Relaxed point defects in CaAl2As2O7 (R-3c)

Each is one defect in a periodic cell, named by the atoms that it adds and removes. Nearby atoms may have rearranged, and its site needn't be the most stable one. Unless it was free, the lattice is the bulk crystal's, which may come from another functional.

One interstitial Ca atom (Al16As16Ca9O56, charge +1, atomic moments summing to 0.5 μB), loosely relaxed in r2SCAN:
97
Lattice="-10.2714 0 0 -5.1357 -8.8953 0 -5.1357 -2.9651 15.0256" pbc="T T T"
Ca -7.583 -4.469 0.02
O -10.895 -4.503 1.272
O -8.643 -2.696 1.288
O -11.329 -1.65 1.293
O -13.492 -8.915 1.466
O -8.429 -8.947 1.459
O -11.167 -7.242 1.468
O -8.72 -6.079 1.454
O -3.507 -2.742 1.472
O -6.143 -1.573 1.473
O -13.791 -6.001 1.629
O -5.762 -4.52 1.587
O -6.064 -7.214 1.662
Al -10.29 -2.957 1.9
Al -7.738 -7.4 2.112
Al -5.158 -2.982 2.111
Al -12.868 -7.4 2.169
As -10.292 -5.836 2.271
As -7.797 -1.504 2.286
As -2.516 -1.511 2.288
As -5.053 -6.055 2.669
Ca -10.284 -8.9 3.042
O -10.295 -2.971 3.603
O -12.28 -7.718 3.797
O -8.203 -7.652 3.78
O -5.138 -2.426 3.781
As -15.402 -8.88 5.012
As -12.841 -4.42 5.074
As -7.718 -4.433 5.067
Al -10.283 -2.936 5.314
Al -12.781 -7.453 5.451
Al -7.777 -7.425 5.459
Al -5.137 -2.878 5.468
As -10.268 -8.88 5.711
O -6.073 -7.602 5.86
O -13.453 -5.884 5.906
O -6.154 -4.242 5.925
O -13.895 -8.715 5.981
O -8.319 -5.835 6.012
O -11.3 -4.25 5.967
O -8.64 -3.178 5.962
O -3.489 -3.208 6.02
O -10.902 -1.406 5.967
O -8.686 -8.62 6.441
O -11.286 -7.645 6.44
O -5.709 -1.48 6.436
Ca -5.138 -5.927 7.43
Ca -10.251 -5.801 7.574
Ca -12.732 -1.539 7.568
Ca -7.831 -1.499 7.563
O -17.073 -8.609 8.917
O -14.381 -7.6 8.889
O -12.23 -6.012 8.917
O -7.104 -5.955 8.882
O -14.467 -4.194 8.876
O -9.296 -4.125 8.939
O -11.782 -3.208 8.946
O -6.643 -3.107 8.915
O -14.879 -10.409 8.953
O -9.573 -10.405 8.999
O -11.936 -8.719 9.002
O -9.297 -7.517 9.012
Al -10.27 -8.884 9.607
Al -15.444 -8.846 9.574
Al -12.853 -4.483 9.558
Al -7.657 -4.409 9.558
As -12.856 -7.429 9.834
As -7.714 -7.358 9.832
As -5.098 -2.954 9.824
As -10.273 -2.953 9.875
O -10.281 -8.895 11.305
O -15.429 -8.838 11.268
O -12.874 -4.469 11.252
O -7.662 -4.434 11.252
As -12.824 -10.393 12.692
As -17.98 -10.314 12.69
As -15.41 -5.921 12.692
As -10.322 -5.921 12.674
Al -7.692 -4.475 12.946
Al -12.896 -4.424 12.945
Al -10.285 -8.881 12.99
Al -15.385 -8.841 12.964
O -9.35 -4.69 13.545
O -14.377 -10.176 13.562
O -17.016 -9.124 13.618
O -14.734 -7.319 13.597
O -9.739 -7.323 13.626
O -6.695 -5.793 13.585
O -11.831 -5.683 13.611
O -14.537 -4.623 13.584
O -12.26 -2.88 13.55
O -7.129 -2.927 13.62
O -9.21 -10.121 13.658
O -11.899 -9.19 13.65
Ca -10.297 -2.956 14.785
Ca -10.288 -11.765 15.018
Ca -7.801 -7.436 15.011

One interstitial Al atom (Al17As16Ca8O56, charge +3), loosely relaxed in r2SCAN:
97
Lattice="-10.2714 0 0 -5.1357 -8.8953 0 -5.1357 -2.9651 15.0256" pbc="T T T"
Ca -7.392 -4.251 0.035
Ca -2.893 -4.278 0.036
Ca -5.12 -0.361 0.034
Ca -15.406 -8.891 0.109
Al -10.271 -5.926 0.131
O -11.053 -7.134 1.345
O -8.828 -5.999 1.34
O -10.923 -4.639 1.341
O -8.279 -8.902 1.378
O -13.841 -6.161 1.386
O -8.681 -2.717 1.385
O -13.412 -8.949 1.51
O -6.08 -7.137 1.515
O -5.613 -4.506 1.515
O -3.552 -2.605 1.518
O -6.229 -1.767 1.521
O -11.313 -1.691 1.506
Al -12.734 -7.397 2.002
Al -7.765 -7.326 1.997
Al -10.308 -3.054 1.997
Al -5.132 -2.96 2.25
As -5.047 -5.961 2.398
As -7.775 -1.533 2.401
As -2.574 -1.382 2.394
As -10.266 -5.925 2.695
O -8.156 -7.19 3.654
O -12.426 -7.138 3.66
O -10.242 -3.448 3.656
O -5.137 -2.964 3.916
As -15.413 -8.896 4.915
As -10.313 -8.938 5.207
As -7.654 -4.453 5.205
As -12.864 -4.396 5.205
Al -12.777 -7.352 5.36
Al -7.794 -7.385 5.355
Al -10.255 -3.049 5.359
Al -5.138 -2.965 5.619
O -13.86 -8.696 5.778
O -6.089 -7.649 5.777
O -10.88 -1.443 5.784
O -8.721 -8.739 5.998
O -13.483 -5.871 6.003
O -8.62 -3.179 6.005
O -11.194 -7.653 6.094
O -8.325 -5.862 6.088
O -11.307 -4.275 6.086
O -6.182 -4.263 6.192
O -3.493 -3.219 6.196
O -5.74 -1.414 6.196
Ca -12.859 -10.352 7.465
Ca -5.149 -5.959 7.463
Ca -10.273 -5.929 7.546
Ca -12.811 -1.477 7.465
O -14.832 -10.452 8.802
O -17.042 -8.611 8.798
O -14.345 -7.619 8.8
O -11.901 -8.647 8.906
O -7.101 -5.982 8.906
O -11.808 -3.157 8.909
O -9.605 -10.449 8.956
O -9.256 -7.593 8.98
O -12.221 -5.973 8.977
O -14.519 -4.246 8.952
O -9.335 -4.22 8.978
O -6.689 -3.091 8.956
Al -15.407 -8.895 9.385
Al -10.275 -8.925 9.559
Al -12.865 -4.426 9.558
Al -7.672 -4.435 9.558
As -12.855 -7.428 9.788
As -7.678 -7.416 9.79
As -5.134 -2.965 9.846
As -10.275 -2.942 9.791
O -15.407 -8.895 11.105
O -10.392 -8.996 11.27
O -7.549 -4.502 11.268
O -12.871 -4.288 11.269
As -10.274 -5.93 12.573
Al -15.409 -8.895 12.744
As -12.894 -10.367 12.836
As -17.938 -10.339 12.837
As -15.396 -5.984 12.836
Al -10.315 -8.934 12.944
Al -7.649 -4.465 12.943
Al -12.859 -4.39 12.944
O -9.771 -7.359 13.543
O -11.769 -5.652 13.536
O -9.289 -4.771 13.534
O -9.212 -10.145 13.671
O -11.925 -9.17 13.708
O -6.648 -5.746 13.707
O -14.461 -4.736 13.67
O -12.254 -2.882 13.712
O -7.15 -2.905 13.671
O -14.545 -10.095 13.828
O -16.883 -9.043 13.827
O -14.802 -7.542 13.827

One interstitial Al atom (Al17As16Ca8O56, charge +2, atomic moments summing to 0.6 μB), loosely relaxed in r2SCAN:
97
Lattice="-10.2714 0 0 -5.1357 -8.8953 0 -5.1357 -2.9651 15.0256" pbc="T T T"
Ca -15.354 -8.818 0.037
Ca -5.231 -0.22 0.008
Ca -7.196 -4.305 0.099
Al -9.967 -5.91 0.46
O -11.028 -7.148 1.136
O -8.413 -5.908 1.192
O -13.244 -8.993 1.353
O -8.244 -8.85 1.4
O -13.715 -6.189 1.369
O -8.546 -2.735 1.436
O -5.929 -7.154 1.472
O -10.835 -4.546 1.454
O -5.413 -4.517 1.539
O -3.372 -2.623 1.55
O -6.086 -1.803 1.525
O -11.18 -1.549 1.516
Al -12.574 -7.431 1.905
Al -10.203 -2.926 1.916
Al -7.655 -7.252 2
Al -4.963 -2.967 2.261
As -4.909 -6.024 2.392
As -7.634 -1.485 2.361
As -2.489 -1.297 2.387
As -10.776 -5.218 3.241
O -12.586 -7.424 3.621
O -10.359 -3.382 3.644
O -7.679 -7.301 3.7
O -5.033 -2.952 3.936
As -15.421 -8.875 5.05
As -10.285 -8.93 5.163
As -7.651 -4.481 5.157
As -12.95 -4.425 5.198
Al -12.807 -7.438 5.326
Al -7.718 -7.412 5.393
Al -10.289 -3.032 5.421
Al -5.141 -2.955 5.632
O -13.864 -8.744 5.917
O -10.917 -1.467 5.859
O -8.726 -8.727 6.019
O -6.079 -7.714 6.034
O -11.188 -7.637 6.025
O -13.512 -5.927 5.95
O -11.306 -4.362 5.976
O -8.64 -3.202 5.964
O -8.322 -5.874 6.056
O -6.194 -4.269 6.167
O -5.756 -1.396 6.17
O -3.503 -3.256 6.258
Ca -7.686 -10.326 7.505
Ca -15.435 -5.986 7.5
Ca -10.269 -5.972 7.513
Ca -7.746 -1.483 7.481
O -11.924 -8.653 8.846
O -14.855 -10.459 8.859
O -9.644 -10.46 8.914
O -14.383 -7.623 8.882
O -9.239 -7.619 8.901
O -12.256 -5.993 8.88
O -7.107 -5.995 8.942
O -14.551 -4.242 8.908
O -11.833 -3.185 8.873
O -17.053 -8.656 8.953
O -9.347 -4.23 8.952
O -6.715 -3.112 8.962
Al -15.402 -8.911 9.525
Al -10.294 -8.918 9.49
Al -12.897 -4.463 9.505
Al -7.699 -4.448 9.59
As -12.839 -7.429 9.779
As -7.727 -7.414 9.836
As -10.312 -2.981 9.791
As -5.148 -2.972 9.83
O -15.303 -8.926 11.233
O -10.382 -8.884 11.189
O -12.958 -4.443 11.208
O -7.616 -4.49 11.298
As -18.139 -10.385 12.592
As -10.315 -5.901 12.596
As -13.025 -10.356 12.83
Al -15.593 -8.936 12.871
Al -10.41 -8.907 12.87
As -15.479 -6.056 12.918
Al -12.933 -4.428 12.893
Al -7.706 -4.424 12.985
O -9.387 -10.2 13.513
O -17.248 -9.066 13.452
O -11.82 -5.64 13.523
O -12.357 -2.872 13.528
O -12.029 -9.104 13.578
O -9.862 -7.358 13.56
O -9.351 -4.737 13.56
O -14.512 -4.786 13.675
O -7.198 -2.861 13.677
O -6.726 -5.71 13.751
O -14.612 -10.086 13.869
O -15.043 -7.587 13.977
Ca -8.013 -7.349 15.002

One interstitial As atom (Al16As17Ca8O56, charge +5), loosely relaxed in r2SCAN:
97
Lattice="-10.2714 0 0 -5.1357 -8.8953 0 -5.1357 -2.9651 15.0256" pbc="T T T"
O -13.455 -9.014 1.322
O -11.13 -7.145 1.337
O -13.916 -6.073 1.331
O -8.295 -8.922 1.54
O -10.982 -4.529 1.532
O -3.529 -2.726 1.533
O -11.28 -1.693 1.536
O -6.126 -1.55 1.538
O -5.985 -7.259 1.551
O -8.484 -5.799 1.631
O -6.149 -4.452 1.606
O -8.474 -3.097 1.617
Al -12.833 -7.411 1.82
Al -10.294 -3.007 2.144
Al -5.163 -2.918 2.135
Al -7.649 -7.415 2.162
As -5.01 -6.104 2.428
As -10.475 -5.942 2.43
As -2.567 -1.484 2.427
As -7.61 -1.282 2.424
As -7.692 -4.439 2.646
O -12.842 -7.423 3.53
O -7.681 -7.079 3.83
O -9.981 -3.153 3.81
O -5.465 -3.125 3.799
As -15.444 -8.871 5.12
As -10.265 -8.941 5.11
As -12.81 -4.432 5.092
Al -12.836 -7.42 5.255
Al -7.698 -7.406 5.525
Al -10.265 -2.977 5.503
Al -5.167 -2.978 5.494
As -7.72 -4.463 5.626
O -13.863 -8.701 5.93
O -11.209 -7.661 5.921
O -13.438 -5.886 5.913
O -8.73 -8.743 5.996
O -3.495 -3.209 5.971
O -10.901 -1.417 5.986
O -6.05 -7.655 6.097
O -11.318 -4.271 6.067
O -5.758 -1.422 6.065
O -8.349 -5.913 6.316
O -6.135 -4.283 6.286
O -8.652 -3.175 6.296
Ca -2.579 -1.505 7.473
Ca -12.806 -10.15 7.565
Ca -15.2 -6.061 7.572
Ca -10.507 -6.019 7.568
O -14.813 -10.503 8.88
O -9.679 -10.394 8.889
O -17.026 -8.67 8.892
O -9.191 -7.555 8.909
O -7.005 -5.975 8.863
O -9.378 -4.287 8.865
O -14.534 -4.159 8.917
O -11.835 -3.176 8.908
O -6.734 -3.077 8.872
O -11.826 -8.536 8.979
O -14.341 -7.728 8.995
O -12.391 -5.966 8.976
Al -7.705 -4.445 9.482
Al -15.422 -8.99 9.592
Al -10.201 -8.853 9.6
Al -12.913 -4.402 9.614
As -7.636 -7.384 9.735
As -10.278 -3.034 9.747
As -5.199 -2.906 9.759
As -12.848 -7.413 9.924
O -7.703 -4.456 11.177
O -15.492 -9.066 11.279
O -10.123 -8.885 11.289
O -12.901 -4.359 11.301
As -17.977 -10.392 12.726
As -12.901 -10.384 12.666
As -10.245 -5.99 12.669
As -15.386 -5.867 12.654
Al -7.71 -4.451 12.864
Al -10.223 -8.953 12.977
Al -15.482 -8.913 12.964
Al -12.81 -4.396 12.988
O -14.872 -7.348 13.519
O -9.245 -10.27 13.645
O -11.878 -9.209 13.55
O -17.108 -9.11 13.639
O -11.767 -5.703 13.57
O -6.637 -5.671 13.569
O -9.303 -4.766 13.57
O -12.166 -2.883 13.647
O -7.189 -2.915 13.577
O -14.359 -10.092 13.688
O -9.738 -7.392 13.686
O -14.412 -4.752 13.685
Ca -12.857 -7.43 14.562
Ca -7.702 -7.3 14.899
Ca -10.162 -3.017 14.902
Ca -5.24 -3.026 14.902

One interstitial As atom (Al16As17Ca8O56, charge +3), loosely relaxed in r2SCAN:
97
Lattice="-10.2714 0 0 -5.1357 -8.8953 0 -5.1357 -2.9651 15.0256" pbc="T T T"
Ca -15.266 -8.836 0
As -10.317 -5.864 0.658
O -10.978 -4.334 1.076
O -8.622 -2.574 1.341
O -13.196 -8.772 1.427
O -8.298 -8.786 1.369
O -5.575 -4.428 1.396
O -6.129 -1.662 1.402
O -13.742 -6.02 1.514
O -3.466 -2.552 1.489
O -11.249 -1.531 1.539
O -6.009 -7.077 1.595
O -8.726 -5.75 1.837
Al -10.248 -2.939 1.934
Al -7.672 -7.293 2.018
O -10.959 -6.794 2.136
Al -5.089 -2.885 2.137
Al -12.741 -7.271 2.276
As -7.657 -1.387 2.301
As -5.007 -5.799 2.407
As -2.546 -1.305 2.353
As -9.623 -5.923 3.513
O -10.21 -3.456 3.586
O -8.235 -7.213 3.729
O -5.204 -2.951 3.812
O -12.988 -7.414 3.926
As -15.402 -8.974 5.027
As -10.431 -8.978 5.208
As -12.961 -4.543 5.215
As -7.753 -4.519 5.232
Al -10.343 -3.095 5.305
Al -7.835 -7.499 5.508
Al -5.192 -3.003 5.514
Al -12.94 -7.463 5.623
O -6.142 -7.711 5.811
O -10.996 -1.529 5.78
O -8.818 -8.842 5.996
O -11.348 -4.371 5.988
O -8.7 -3.243 5.981
O -14.003 -8.794 6.118
O -11.263 -7.707 6.15
O -8.4 -5.944 6.123
O -6.229 -4.342 6.075
O -3.552 -3.26 6.112
O -5.863 -1.487 6.126
O -13.514 -5.909 6.226
Ca -5.212 -6.018 7.55
Ca -12.864 -1.557 7.487
Ca -10.382 -5.95 7.598
Ca -7.8 -1.54 7.551
O -17.093 -8.661 8.822
O -11.845 -3.248 8.814
O -14.908 -10.481 8.854
O -9.681 -10.496 8.889
O -11.979 -8.72 8.926
O -9.307 -7.653 8.883
O -14.415 -7.641 8.909
O -7.177 -6.031 8.863
O -14.558 -4.281 8.887
O -9.376 -4.232 8.904
O -6.716 -3.182 8.862
O -12.267 -6.057 8.994
Al -10.322 -8.966 9.518
Al -15.474 -8.931 9.493
Al -12.913 -4.489 9.501
Al -7.731 -4.478 9.51
As -7.765 -7.457 9.769
As -10.353 -3.011 9.774
As -5.184 -3.016 9.79
As -12.897 -7.492 9.853
O -10.336 -8.964 11.221
O -15.475 -8.92 11.193
O -7.632 -4.487 11.204
O -12.901 -4.314 11.188
As -10.167 -5.896 12.511
As -12.768 -10.432 12.653
As -17.949 -10.25 12.693
As -15.243 -5.973 12.693
Al -15.327 -8.937 12.862
Al -10.316 -8.926 12.903
Al -7.512 -4.483 12.881
Al -12.799 -4.315 12.86
O -14.367 -10.325 13.481
O -9.79 -7.345 13.486
O -11.642 -5.515 13.462
O -9.123 -4.85 13.539
O -9.2 -10.109 13.625
O -11.922 -9.173 13.64
O -16.974 -9.032 13.642
O -14.604 -7.448 13.587
O -6.517 -5.782 13.565
O -14.352 -4.722 13.621
O -6.981 -2.937 13.572
O -12.191 -2.798 13.555
Ca -10.187 -3.266 14.789
Ca -7.96 -7.181 14.894
Ca -12.504 -7.112 14.854

One interstitial As atom (Al16As17Ca8O56, charge +4, atomic moments summing to 0.8 μB), loosely relaxed in r2SCAN:
97
Lattice="-10.2714 0 0 -5.1357 -8.8953 0 -5.1357 -2.9651 15.0256" pbc="T T T"
O -13.45 -9.014 1.329
O -11.137 -7.143 1.339
O -13.917 -6.082 1.333
O -8.304 -8.924 1.541
O -5.992 -7.259 1.545
O -10.98 -4.525 1.532
O -3.525 -2.737 1.537
O -11.276 -1.689 1.538
O -6.123 -1.554 1.536
O -8.498 -5.808 1.613
O -6.137 -4.461 1.589
O -8.471 -3.087 1.604
Al -12.834 -7.413 1.842
Al -10.29 -3.005 2.143
Al -5.163 -2.926 2.13
Al -7.656 -7.417 2.158
As -5.018 -6.101 2.423
As -10.467 -5.94 2.425
As -2.567 -1.487 2.422
As -7.609 -1.292 2.423
As -7.691 -4.441 2.633
O -12.841 -7.425 3.548
O -7.687 -7.078 3.825
O -9.976 -3.149 3.81
O -5.471 -3.135 3.794
As -15.435 -8.876 5.121
As -10.266 -8.931 5.11
As -12.818 -4.438 5.092
Al -12.837 -7.422 5.279
Al -7.692 -7.407 5.528
Al -10.268 -2.979 5.509
Al -5.17 -2.975 5.495
As -7.722 -4.462 5.643
O -13.853 -8.722 5.93
O -11.199 -7.646 5.922
O -13.457 -5.885 5.915
O -8.726 -8.748 5.988
O -3.494 -3.202 5.962
O -10.914 -1.419 5.978
O -6.038 -7.645 6.076
O -11.317 -4.285 6.05
O -5.768 -1.417 6.051
O -8.343 -5.923 6.321
O -6.131 -4.274 6.289
O -8.665 -3.176 6.308
Ca -2.583 -1.503 7.529
Ca -12.811 -10.198 7.609
Ca -15.237 -6.027 7.609
Ca -10.466 -6.003 7.606
O -14.814 -10.501 8.888
O -9.684 -10.404 8.901
O -17.032 -8.657 8.888
O -9.189 -7.563 8.898
O -7.013 -5.973 8.884
O -9.374 -4.282 8.886
O -14.526 -4.16 8.919
O -11.828 -3.18 8.906
O -6.733 -3.084 8.907
O -11.832 -8.544 8.953
O -14.339 -7.72 8.956
O -12.379 -5.97 8.955
Al -7.707 -4.447 9.504
Al -15.424 -8.979 9.564
Al -10.203 -8.854 9.578
Al -12.907 -4.404 9.596
As -7.646 -7.385 9.781
As -10.278 -3.03 9.791
As -5.191 -2.916 9.81
As -12.849 -7.416 9.897
O -7.716 -4.463 11.203
O -15.441 -8.996 11.258
O -10.181 -8.853 11.272
O -12.888 -4.407 11.289
As -17.971 -10.39 12.678
As -12.895 -10.387 12.661
As -10.242 -5.984 12.674
As -15.386 -5.871 12.66
Al -15.472 -8.9 12.939
Al -7.711 -4.453 12.882
Al -10.231 -8.949 12.953
Al -12.808 -4.402 12.972
O -14.875 -7.344 13.546
O -9.242 -10.267 13.602
O -11.876 -9.217 13.56
O -17.103 -9.11 13.602
O -11.764 -5.699 13.584
O -6.631 -5.665 13.591
O -9.3 -4.773 13.599
O -12.167 -2.881 13.616
O -7.194 -2.913 13.592
O -14.363 -10.092 13.671
O -9.741 -7.396 13.684
O -14.408 -4.746 13.681
Ca -12.851 -7.433 14.555
Ca -7.698 -7.318 14.88
Ca -10.177 -3.007 14.884
Ca -5.226 -3.014 14.882

One interstitial As atom (Al16As17Ca8O56, charge +2, atomic moments summing to 0.6 μB), loosely relaxed in r2SCAN:
97
Lattice="-10.2714 0 0 -5.1357 -8.8953 0 -5.1357 -2.9651 15.0256" pbc="T T T"
As -10.357 -5.936 0.639
O -11.203 -7.313 1.293
O -8.759 -2.785 1.33
O -13.499 -8.987 1.412
O -13.888 -6.155 1.4
O -11.163 -4.553 1.367
O -6.293 -1.778 1.444
O -11.398 -1.689 1.427
O -8.399 -8.909 1.484
O -6.109 -7.201 1.547
O -5.74 -4.539 1.473
O -3.615 -2.654 1.478
O -8.847 -5.98 1.865
Al -12.821 -7.443 2.024
Al -10.393 -3.053 1.974
Al -7.743 -7.417 2.088
Al -5.22 -2.986 2.169
As -7.855 -1.551 2.306
As -5.092 -5.947 2.377
As -2.626 -1.468 2.365
O -12.785 -7.456 3.715
As -9.403 -5.871 3.695
O -10.304 -3.154 3.673
O -7.993 -7.165 3.843
O -5.198 -3.007 3.854
As -15.357 -8.901 5.097
As -12.816 -4.457 5.145
As -10.262 -8.935 5.195
As -7.595 -4.388 5.243
Al -12.802 -7.421 5.413
Al -10.259 -2.981 5.381
Al -7.689 -7.404 5.612
Al -5.09 -2.968 5.553
O -13.852 -8.719 6.028
O -6.008 -7.62 5.974
O -13.418 -5.883 6.04
O -11.249 -4.305 6.02
O -8.598 -3.147 5.999
O -10.876 -1.425 5.963
O -8.693 -8.746 6.073
O -11.161 -7.655 6.06
O -8.343 -5.837 6.099
O -3.43 -3.216 6.09
O -5.712 -1.422 6.147
O -6.128 -4.246 6.233
Ca -12.83 -10.347 7.527
Ca -15.313 -5.951 7.536
Ca -12.806 -1.512 7.515
Ca -10.325 -5.918 7.566
O -17.032 -8.627 8.83
O -14.798 -10.441 8.869
O -9.618 -10.424 8.938
O -11.891 -8.631 8.905
O -14.355 -7.614 8.914
O -9.231 -7.576 8.913
O -12.25 -5.985 8.929
O -7.068 -5.981 8.856
O -14.484 -4.185 8.895
O -9.311 -4.2 8.878
O -11.774 -3.171 8.86
O -6.665 -3.097 8.932
Al -15.412 -8.906 9.498
Al -10.253 -8.885 9.543
Al -12.843 -4.423 9.512
Al -7.669 -4.44 9.504
As -12.83 -7.421 9.831
As -7.669 -7.398 9.777
As -10.25 -2.971 9.784
As -5.12 -2.948 9.831
O -15.47 -8.924 11.193
O -10.316 -8.887 11.241
O -7.666 -4.485 11.203
O -12.842 -4.347 11.202
As -12.853 -10.441 12.649
As -15.351 -5.912 12.606
As -10.271 -5.908 12.58
As -17.991 -10.265 12.696
Al -15.373 -8.889 12.871
Al -10.357 -8.921 12.927
Al -7.628 -4.493 12.89
Al -12.86 -4.321 12.882
O -14.435 -10.302 13.488
O -14.658 -7.345 13.457
O -6.61 -5.792 13.547
O -11.756 -5.55 13.524
O -9.245 -4.803 13.545
O -14.467 -4.658 13.545
O -9.255 -10.134 13.61
O -11.98 -9.183 13.61
O -17.024 -9.013 13.616
O -9.86 -7.347 13.569
O -7.091 -2.947 13.578
O -12.245 -2.807 13.568
Ca -12.622 -7.196 14.865
Ca -7.979 -7.248 14.939
Ca -10.336 -3.258 14.934
Ca -5.147 -2.973 14.998

O in place of one Ca atom (Al16As16Ca7O57, charge +2), loosely relaxed in r2SCAN:
96
Lattice="-10.2714 0 0 -5.1357 -8.8953 0 -5.1357 -2.9651 15.0256" pbc="T T T"
Ca -2.549 -4.338 0.019
Ca -5.167 -0.078 0.01
O -5.142 -7.904 0.44
O -5.942 -7.144 1.203
O -8.332 -8.987 1.319
O -8.665 -6.115 1.282
O -11.144 -7.162 1.424
O -10.81 -4.495 1.398
O -3.535 -2.737 1.433
O -13.766 -5.996 1.531
O -5.738 -4.534 1.462
O -8.622 -2.689 1.495
O -6.163 -1.683 1.481
O -11.369 -1.715 1.551
O -13.376 -8.923 1.666
Al -7.689 -7.46 1.858
Al -12.757 -7.356 2.147
Al -5.145 -2.979 2.098
Al -10.273 -2.945 2.111
As -10.173 -5.918 2.264
As -2.624 -1.478 2.322
As -4.997 -5.823 2.412
As -7.684 -1.491 2.399
O -7.46 -7.396 3.54
O -12.756 -7.212 3.839
O -10.207 -3.069 3.803
O -5.084 -3.101 3.785
As -15.343 -8.943 5.149
As -10.271 -8.905 5.142
As -7.661 -4.417 5.161
Al -7.619 -7.42 5.252
As -12.805 -4.488 5.277
Al -12.794 -7.404 5.528
Al -10.238 -3 5.496
Al -5.09 -3.004 5.484
O -8.664 -8.714 5.889
O -8.289 -5.909 5.91
O -6.014 -7.666 5.975
O -13.819 -8.739 6.078
O -11.148 -7.694 6.123
O -11.261 -4.303 6.138
O -6.142 -4.29 6.111
O -8.597 -3.246 6.127
O -3.451 -3.22 6.126
O -10.852 -1.441 6.076
O -5.674 -1.44 6.07
O -13.41 -5.883 6.211
Ca -7.713 -10.329 7.461
Ca -15.434 -5.991 7.514
Ca -10.186 -5.988 7.499
Ca -7.659 -1.498 7.513
O -17.036 -8.638 8.845
O -7.158 -6.009 8.841
O -14.768 -10.44 8.921
O -14.484 -4.245 8.929
O -9.348 -4.21 8.891
O -11.807 -3.132 8.888
O -9.657 -10.466 8.963
O -11.925 -8.673 8.963
O -9.255 -7.656 8.953
O -14.389 -7.598 9.002
O -12.197 -6.005 8.982
O -6.677 -3.158 8.972
Al -7.718 -4.478 9.535
Al -12.826 -4.439 9.542
Al -15.435 -8.923 9.552
Al -10.29 -8.939 9.606
As -7.69 -7.43 9.792
As -10.269 -2.973 9.783
As -5.122 -3.008 9.842
As -12.832 -7.424 9.857
O -15.631 -9.014 11.245
O -7.74 -4.588 11.225
O -12.818 -4.32 11.243
O -10.362 -8.973 11.308
As -12.987 -10.294 12.69
As -15.433 -5.975 12.715
As -10.228 -5.946 12.681
As -18.171 -10.415 12.937
Al -15.567 -8.965 12.937
Al -12.853 -4.477 12.929
Al -7.7 -4.424 12.916
Al -10.424 -8.88 13.001
O -7.179 -2.82 13.391
O -14.533 -10.256 13.572
O -12.086 -9.045 13.602
O -14.924 -7.454 13.566
O -9.688 -7.386 13.615
O -11.77 -5.723 13.559
O -6.69 -5.73 13.575
O -14.406 -4.896 13.594
O -9.32 -4.714 13.598
O -9.475 -10.248 13.702
O -17.185 -9.166 13.668
O -12.315 -2.926 13.664
Ca -12.95 -7.263 14.976

O in place of one Ca atom (Al16As16Ca7O57, charge -2), loosely relaxed in r2SCAN:
96
Lattice="-10.2714 0 0 -5.1357 -8.8953 0 -5.1357 -2.9651 15.0256" pbc="T T T"
Ca -2.557 -4.383 0.002
Ca -7.732 -4.294 0.027
Ca -5.139 -0.041 0.022
O -8.339 -8.918 1.421
O -11.184 -7.115 1.409
O -8.705 -6.07 1.425
O -10.825 -4.451 1.402
O -13.346 -8.941 1.501
O -6.059 -7.068 1.497
O -13.836 -6.013 1.464
O -5.76 -4.444 1.45
O -3.506 -2.711 1.47
O -11.347 -1.68 1.502
O -6.112 -1.613 1.544
O -8.564 -2.719 1.595
Al -12.842 -7.362 2.029
Al -7.678 -7.392 2.037
Al -10.255 -2.9 2.08
Al -5.124 -2.947 2.117
As -10.248 -5.882 2.304
As -5.129 -5.878 2.347
As -2.572 -1.441 2.344
As -7.668 -1.405 2.43
O -12.808 -7.327 3.75
O -7.772 -7.417 3.755
O -10.307 -2.998 3.794
O -5.124 -2.994 3.825
As -15.432 -8.914 5.175
As -10.281 -8.936 5.195
As -12.842 -4.461 5.216
As -7.71 -4.464 5.196
Al -12.844 -7.424 5.43
Al -7.73 -7.423 5.442
Al -10.279 -2.979 5.477
Al -5.142 -2.997 5.509
O -13.879 -8.724 6.066
O -8.743 -8.731 6.102
O -11.215 -7.693 6.097
O -6.081 -7.659 6.076
O -13.433 -5.896 6.126
O -8.349 -5.884 6.094
O -11.304 -4.277 6.131
O -6.185 -4.289 6.143
O -8.626 -3.204 6.092
O -5.743 -1.45 6.142
O -10.894 -1.433 6.113
O -3.507 -3.242 6.155
Ca -15.385 -5.961 7.521
Ca -10.316 -5.98 7.517
Ca -12.861 -1.511 7.543
Ca -7.706 -1.5 7.526
O -9.355 -4.217 8.813
O -14.807 -10.469 8.9
O -17.053 -8.705 8.931
O -11.923 -8.662 8.94
O -14.39 -7.625 8.948
O -9.248 -7.629 8.944
O -7.091 -6.047 8.859
O -9.689 -10.461 8.98
O -12.241 -6.001 9.008
O -14.486 -4.243 8.975
O -11.832 -3.172 8.979
O -6.705 -3.179 9.022
Al -7.745 -4.531 9.515
Al -15.415 -8.94 9.567
Al -10.29 -8.91 9.609
Al -12.856 -4.462 9.662
As -7.695 -7.436 9.835
As -10.247 -3.015 9.809
As -12.858 -7.445 9.879
As -5.14 -3.003 9.905
O -7.966 -4.788 11.169
O -15.367 -8.994 11.255
O -10.347 -8.844 11.292
O -12.857 -4.434 11.352
O -6.18 -3.242 12.495
As -18.01 -10.322 12.71
As -12.897 -10.244 12.704
As -10.209 -5.845 12.712
As -15.299 -5.904 12.76
Al -7.555 -4.479 12.821
Al -15.434 -8.903 12.961
Al -10.28 -8.852 13.007
Al -12.81 -4.391 13.073
O -14.408 -10.184 13.639
O -9.199 -10.072 13.605
O -17.06 -9.058 13.57
O -11.963 -9.019 13.583
O -14.739 -7.421 13.551
O -9.627 -7.3 13.583
O -6.632 -5.809 13.563
O -9.201 -4.639 13.565
O -12.178 -2.829 13.598
O -7.151 -2.822 13.646
O -11.679 -5.612 13.701
O -14.304 -4.918 13.79
